Relaxed structures: P63/mmc CuAlO2(10-10) on Pm-3m TlBr(100)

2 cells of CuAlO2(10-10) on 4 of TlBr(100), with [1-210] along [011]; the film is strained by −1.1% and −1.4% in the plane and +0.6% along its normal. The learned potential PET-MAD placed the film on the substrate, for up to three pairs of terminations. DFT then relaxed up to 6 Å on each side of the interface, with the rest of the substrate held and the rest of the film rigid, and the same atoms of each slab alone.

The interface (32 Al, 20 Br, 32 Cu, 64 O and 20 Tl atoms), relaxed in r2SCAN+rVV10:
168
Lattice="3.9523 3.9523 0 -7.9045 7.9045 0 0 0 53.76" pbc="T T F"
Tl -3.941 3.955 6.831
Tl -7.893 7.907 6.831
Br -1.974 1.975 8.39
Br 1.978 1.981 8.393
Br -5.926 5.927 8.39
Br -1.975 5.933 8.393
Tl -0.001 3.95 10.192
Tl -3.954 7.902 10.192
Tl -3.947 3.95 10.677
Tl -7.899 7.902 10.677
Br -1.976 1.976 12.452
Br 1.976 1.976 12.452
Br -5.928 5.928 12.452
Br -1.976 5.928 12.452
Tl 0 0 14.428
Tl -3.952 3.952 14.428
Tl 0 3.952 14.428
Tl -3.952 7.904 14.428
Br -1.976 1.976 16.404
Br 1.976 1.976 16.404
Br -5.928 5.928 16.404
Br -1.976 5.928 16.404
Tl 0 0 18.38
Tl -3.952 3.952 18.38
Tl 0 3.952 18.38
Tl -3.952 7.904 18.38
Br -1.976 1.976 20.356
Br 1.976 1.976 20.356
Br -5.928 5.928 20.356
Br -1.976 5.928 20.356
Tl -0.003 3.951 22.031
Tl -3.963 7.912 22.191
Tl -3.906 11.8 22.645
Tl -0.088 7.979 22.7
Br 1.955 5.93 24.177
Br -5.796 9.734 24.37
Br -2.15 6.084 24.477
Br -2.014 9.902 24.733
Tl -0.006 3.934 25.488
Tl -3.997 7.926 26.127
O 0.428 1.503 27.922
Cu -0.9 2.793 27.907
O 2.408 3.483 27.923
O -2.193 4.123 27.93
Cu 1.118 4.811 27.911
O -0.213 6.104 27.931
Al 1.95 1.96 28.748
Al 3.931 3.932 28.749
Al -1.739 5.649 28.753
Al 0.234 7.629 28.753
O -3.528 5.463 29.474
O -1.553 7.439 29.474
O -6.143 8.077 29.477
Cu -2.863 8.743 29.55
O -4.167 10.053 29.477
Cu -4.832 6.773 29.55
O 1.404 2.506 30.433
Cu 0.105 3.806 30.446
O 3.381 4.482 30.434
O -1.196 5.106 30.438
Cu 2.081 5.782 30.435
O 0.78 7.083 30.438
Al -2.878 4.812 31.206
Al -0.902 6.788 31.206
Al -6.796 8.73 31.204
Al -4.82 10.706 31.204
O -2.556 6.466 32.026
Cu -3.849 7.76 32.02
O -0.58 8.442 32.026
O -5.143 9.053 32.027
Cu -1.873 9.736 32.02
O -3.167 11.029 32.027
O 0.421 1.513 32.859
Cu -0.885 2.82 32.861
O 2.397 3.49 32.859
O -2.192 4.126 32.861
Cu 1.091 4.796 32.861
O -0.216 6.102 32.861
Al -1.874 5.784 33.683
Al 0.102 7.76 33.683
Al -5.826 9.736 33.682
Al -3.85 11.712 33.682
O -3.535 5.476 34.506
Cu -4.837 6.774 34.505
O -1.559 7.453 34.506
O -6.141 8.069 34.506
Cu -2.861 8.75 34.505
O -4.164 10.045 34.506
O 1.405 2.512 35.328
Cu 0.104 3.809 35.329
O 3.382 4.488 35.328
O -1.2 5.105 35.329
Cu 2.08 5.785 35.329
O 0.777 7.081 35.329
Al -2.862 4.796 36.152
Al -0.886 6.772 36.152
Al -6.814 8.748 36.151
Al -4.838 10.724 36.151
O -2.547 6.464 36.975
Cu -3.848 7.762 36.974
O -0.571 8.441 36.975
O -5.152 9.057 36.975
Cu -1.872 9.738 36.974
O -3.176 11.033 36.975
O 0.417 1.523 37.797
Cu -0.884 2.821 37.799
O 2.393 3.5 37.797
O -2.188 4.117 37.798
Cu 1.092 4.797 37.799
O -0.211 6.093 37.798
Al -1.874 5.784 38.622
Al 0.102 7.76 38.622
Al -5.826 9.736 38.621
Al -3.85 11.712 38.621
O -3.535 5.476 39.445
Cu -4.837 6.774 39.444
O -1.559 7.453 39.445
O -6.141 8.069 39.445
Cu -2.861 8.75 39.444
O -4.164 10.045 39.445
O 1.405 2.512 40.267
Cu 0.104 3.809 40.268
O 3.382 4.488 40.267
O -1.2 5.105 40.268
Cu 2.08 5.785 40.268
O 0.777 7.081 40.268
Al -2.862 4.796 41.091
Al -0.886 6.772 41.091
Al -6.814 8.748 41.09
Al -4.838 10.724 41.09
O -2.543 6.454 41.914
Cu -3.848 7.762 41.915
O -0.567 8.43 41.914
O -5.157 9.066 41.914
Cu -1.872 9.738 41.915
O -3.181 11.042 41.914
O 0.408 1.525 42.747
O 2.384 3.502 42.747
O -2.18 4.113 42.748
O -0.204 6.089 42.748
Cu -0.884 2.822 42.758
Cu 1.092 4.798 42.758
Al -1.86 5.768 43.568
Al 0.116 7.744 43.568
Al -5.843 9.751 43.567
Al -3.867 11.727 43.567
O -3.54 5.472 44.337
Cu -4.838 6.773 44.337
O -1.564 7.448 44.337
O -6.139 8.07 44.337
Cu -2.862 8.749 44.337
O -4.163 10.046 44.337
Cu 0.102 3.808 45.212
Cu 2.078 5.785 45.212
O 1.412 2.498 45.306
O 3.388 4.474 45.306
O -1.209 5.118 45.309
O 0.767 7.094 45.309
Al -3.001 4.934 46.028
Al -1.025 6.911 46.028
Al -6.677 8.61 46.028
Al -4.701 10.586 46.028
O -2.541 6.45 46.868
Cu -3.85 7.761 46.91
O -0.565 8.427 46.868
O -5.161 9.069 46.867
Cu -1.874 9.737 46.91
O -3.185 11.045 46.867

The strained slab of P63/mmc CuAlO2(10-10) alone (32 Al, 32 Cu and 64 O atoms), relaxed in r2SCAN+rVV10:
128
Lattice="3.9523 3.9523 0 -7.9045 7.9045 0 0 0 33.6" pbc="T T F"
O 0.423 1.51 7.324
Cu -0.887 2.821 7.312
O 2.398 3.487 7.323
O -2.198 4.131 7.324
Cu 1.088 4.797 7.312
O -0.222 6.107 7.324
Al 1.936 1.973 8.166
Al 3.912 3.949 8.166
Al -1.735 5.644 8.167
Al 0.241 7.621 8.167
O -3.532 5.465 8.885
O -1.555 7.44 8.884
O -6.149 8.082 8.884
O -4.172 10.057 8.884
Cu -4.84 6.773 8.993
Cu -2.864 8.749 8.993
O 1.401 2.509 9.85
O 3.377 4.485 9.85
Cu 0.101 3.809 9.852
O -1.199 5.108 9.85
Cu 2.077 5.785 9.852
O 0.777 7.084 9.85
Al -2.881 4.814 10.62
Al -0.905 6.79 10.62
Al -6.798 8.731 10.619
Al -4.822 10.707 10.619
O -2.558 6.468 11.439
Cu -3.851 7.761 11.436
O -0.582 8.444 11.439
O -5.144 9.053 11.438
Cu -1.875 9.737 11.436
O -3.168 11.03 11.438
O 0.42 1.514 12.272
Cu -0.887 2.821 12.273
O 2.396 3.49 12.271
O -2.195 4.128 12.272
Cu 1.089 4.797 12.273
O -0.219 6.104 12.272
Al -1.876 5.785 13.097
Al 0.101 7.761 13.097
Al -5.828 9.737 13.096
Al -3.852 11.713 13.096
O -3.537 5.477 13.92
Cu -4.838 6.775 13.919
O -1.561 7.453 13.92
O -6.142 8.069 13.92
Cu -2.862 8.751 13.919
O -4.166 10.046 13.92
O 1.404 2.512 14.742
Cu 0.102 3.81 14.743
O 3.38 4.488 14.742
O -1.201 5.106 14.743
Cu 2.078 5.786 14.743
O 0.775 7.082 14.743
Al -2.864 4.796 15.566
Al -0.887 6.772 15.566
Al -6.816 8.749 15.565
Al -4.84 10.725 15.565
O -2.549 6.465 16.39
Cu -3.85 7.763 16.388
O -0.573 8.441 16.39
O -5.154 9.058 16.39
Cu -1.874 9.739 16.388
O -3.178 11.034 16.39
O 0.416 1.524 17.211
Cu -0.886 2.822 17.213
O 2.392 3.5 17.211
O -2.189 4.118 17.212
Cu 1.09 4.798 17.213
O -0.213 6.094 17.212
Al -1.876 5.785 18.036
Al 0.101 7.761 18.036
Al -5.828 9.737 18.035
Al -3.852 11.713 18.035
O -3.537 5.477 18.859
Cu -4.838 6.775 18.858
O -1.561 7.453 18.859
O -6.142 8.069 18.859
Cu -2.862 8.751 18.858
O -4.166 10.046 18.859
O 1.404 2.512 19.681
Cu 0.102 3.81 19.682
O 3.38 4.488 19.681
O -1.201 5.106 19.682
Cu 2.078 5.786 19.682
O 0.775 7.082 19.682
Al -2.864 4.796 20.505
Al -0.887 6.772 20.505
Al -6.816 8.749 20.504
Al -4.84 10.725 20.504
O -2.545 6.455 21.328
Cu -3.85 7.763 21.329
O -0.569 8.431 21.328
O -5.159 9.067 21.328
Cu -1.874 9.739 21.329
O -3.182 11.043 21.328
O 0.406 1.526 22.161
Cu -0.886 2.823 22.172
O 2.382 3.502 22.161
O -2.182 4.114 22.163
Cu 1.09 4.799 22.172
O -0.206 6.09 22.163
Al -1.862 5.769 22.982
Al 0.115 7.745 22.982
Al -5.845 9.752 22.981
Al -3.868 11.728 22.981
O -3.542 5.473 23.751
Cu -4.84 6.774 23.752
O -1.566 7.449 23.751
O -6.141 8.071 23.751
Cu -2.864 8.75 23.752
O -4.165 10.047 23.751
Cu 0.1 3.809 24.627
Cu 2.076 5.785 24.627
O 1.41 2.498 24.721
O 3.386 4.475 24.721
O -1.211 5.119 24.723
O 0.765 7.095 24.723
Al -3.003 4.935 25.442
Al -1.027 6.911 25.442
Al -6.679 8.611 25.442
Al -4.703 10.587 25.442
O -2.543 6.451 26.282
Cu -3.852 7.762 26.324
O -0.567 8.427 26.282
O -5.163 9.07 26.281
Cu -1.876 9.738 26.324
O -3.187 11.046 26.281
